Relaxed surfaces of LaNb2O6 (Pmma)

Miller indices refer to the conventional cell with roughly a = 5.6 Å, b = 8.0 Å, c = 5.6 Å. A slab's termination, or an adsorbate's site, needn't be the most stable one. Unless it was free, the lattice is the bulk crystal's, which may come from another functional.

A (101) slab (6 La, 12 Nb and 36 O atoms, net moment 1.1 μB), relaxed in r2SCAN with the first 18 atoms held:
54
Lattice="7.9024 0 0 0 7.988 0 0 0 25.7376" pbc="T T F"
O 4.118 0 11.771
O 0.143 3.994 11.795
O 1.938 1.596 11.974
O 5.889 1.998 11.974
Nb 3.919 2.107 11.969
Nb 7.86 2.107 11.98
Nb 3.919 5.881 11.969
Nb 7.86 5.881 11.98
O 5.889 5.99 11.974
O 1.938 6.392 11.974
O 7.661 0 12.178
O 3.733 3.994 12.154
La 5.898 0 13.934
O 3.906 1.596 13.95
O 7.858 1.998 13.95
O 7.858 5.99 13.95
O 3.906 6.392 13.95
La 1.914 0 13.966
O 3.918 3.994 7.775
O 1.953 1.847 7.917
O 7.875 3.994 7.925
O 1.953 6.141 7.917
O 7.868 0 8.03
O 5.886 1.855 7.962
O 5.886 6.133 7.962
Nb 7.878 2.047 8.09
Nb 3.918 2.099 8.111
Nb 3.918 5.889 8.111
Nb 7.878 5.941 8.09
O 3.926 0 8.312
La 1.982 0 9.882
La 5.892 0 9.878
O 7.88 1.796 9.986
O 3.885 2.107 9.989
O 3.885 5.881 9.989
O 7.88 6.192 9.986
O 0.248 0 15.638
O 3.421 0 15.851
O 5.854 1.524 15.896
O 4.125 3.994 15.921
O 5.854 6.464 15.896
Nb 3.863 2.098 15.977
Nb 7.839 2.125 15.962
O 1.901 2.168 15.999
O 1.901 5.82 15.999
Nb 3.863 5.89 15.977
Nb 7.839 5.863 15.962
O 7.557 3.994 16.145
La 1.889 0 17.659
La 5.866 0 17.771
O 7.817 1.468 17.784
O 3.927 1.558 17.803
O 3.927 6.43 17.803
O 7.817 6.52 17.784

A (111) slab (6 La, 12 Nb and 36 O atoms, net moment 3 μB), relaxed in r2SCAN:
54
Lattice="7.9024 0 0 -3.9363 8.9118 0 0 0 25.9006" pbc="T T F"
O 3.713 8.632 7.536
O 2.043 0.732 8.683
Nb -0.031 0.97 8.753
O 0.006 6.056 8.848
O 5.768 1.011 8.85
O 0.102 2.999 8.939
O 3.942 6.046 8.878
O 3.707 3.118 8.975
Nb 3.881 1.23 9.093
La 1.997 7.3 9.354
La -1.988 7.23 9.563
Nb -0.005 4.499 10.024
Nb 3.957 4.591 10.124
O -1.977 4.678 10.129
O -0.018 8.622 10.305
O 3.929 8.741 10.328
O 1.957 4.966 10.377
O -0.237 6.213 11.518
O 4.17 6.26 11.459
O -0.013 3.629 11.849
O 3.953 3.712 11.927
O 1.959 7.675 11.994
O -1.984 8.084 12.228
Nb -0.014 8.07 12.315
Nb 3.927 8.136 12.28
O 4.192 0.97 12.866
La 1.964 5.375 12.881
O -0.286 0.934 13.035
La -1.994 5.441 13.02
Nb -0.016 2.746 13.586
Nb 3.945 2.68 13.621
O 1.954 2.733 13.672
O 5.914 3.141 13.907
O 3.92 7.105 13.974
O -0.017 7.188 14.051
O 0.207 4.604 14.383
O 3.702 4.556 14.442
O -1.987 5.85 15.524
O 3.944 2.076 15.573
O -0.012 2.194 15.596
O 1.947 6.138 15.772
Nb 3.916 6.225 15.777
Nb -0.025 6.317 15.876
La 1.958 3.586 16.338
La 5.876 3.516 16.547
Nb 0.025 0.674 16.808
O 4.166 7.698 16.925
O 3.931 4.77 17.023
O -0.132 7.817 16.961
Nb 3.937 0.935 17.147
O 6.041 0.893 17.05
O -0.036 4.76 17.052
O 1.864 1.173 17.218
O 4.16 2.184 18.365

A (011) slab (6 La, 12 Nb and 36 O atoms, net moment 4.2 μB), relaxed in r2SCAN:
54
Lattice="5.5773 0 0 0 9.7545 0 0 0 31.2145" pbc="T T F"
O 1.394 0.586 7.322
Nb 1.394 0.755 9.026
O 1.394 2.579 9.638
O 2.811 9.397 9.696
O 5.555 9.397 9.696
La 1.394 7.196 9.983
O 0.079 5.289 10.194
O 2.71 5.289 10.194
Nb 1.394 4.04 10.877
Nb 4.183 9.132 11.186
O 2.831 7.77 11.826
O 5.534 7.77 11.826
La 4.183 5.62 12.104
O 0.01 3.357 12.163
O 2.779 3.357 12.163
O 4.183 0.783 12.327
O 1.394 5.572 12.477
Nb 4.183 2.51 13.311
Nb 1.394 7.412 13.412
O 4.183 4.309 14.245
O 1.394 9.182 14.165
La 1.394 4.147 14.423
O 0.002 6.647 14.515
O 2.786 6.647 14.515
O 2.791 2.018 14.674
O 5.575 2.018 14.674
Nb 1.394 0.764 15.517
Nb 4.183 5.892 15.697
O 0.002 4.639 16.541
O 2.787 4.639 16.541
O 2.791 0.009 16.699
O 5.575 0.009 16.699
La 4.183 2.51 16.792
O 1.394 2.347 16.969
O 4.183 7.229 17.049
Nb 4.183 8.999 17.802
Nb 1.394 4.147 17.904
O 4.183 1.084 18.738
O 1.394 5.874 18.887
La 1.394 1.037 19.111
O 2.798 3.3 19.051
O 5.568 3.3 19.051
O 0.043 8.641 19.389
O 2.746 8.641 19.389
Nb 1.394 7.279 20.029
Nb 4.183 2.617 20.338
O 2.867 1.367 21.02
O 5.499 1.367 21.02
La 4.183 9.215 21.232
O 0.022 7.014 21.518
O 2.767 7.014 21.518
O 4.183 4.077 21.576
Nb 4.183 5.901 22.189
O 4.183 6.07 23.893
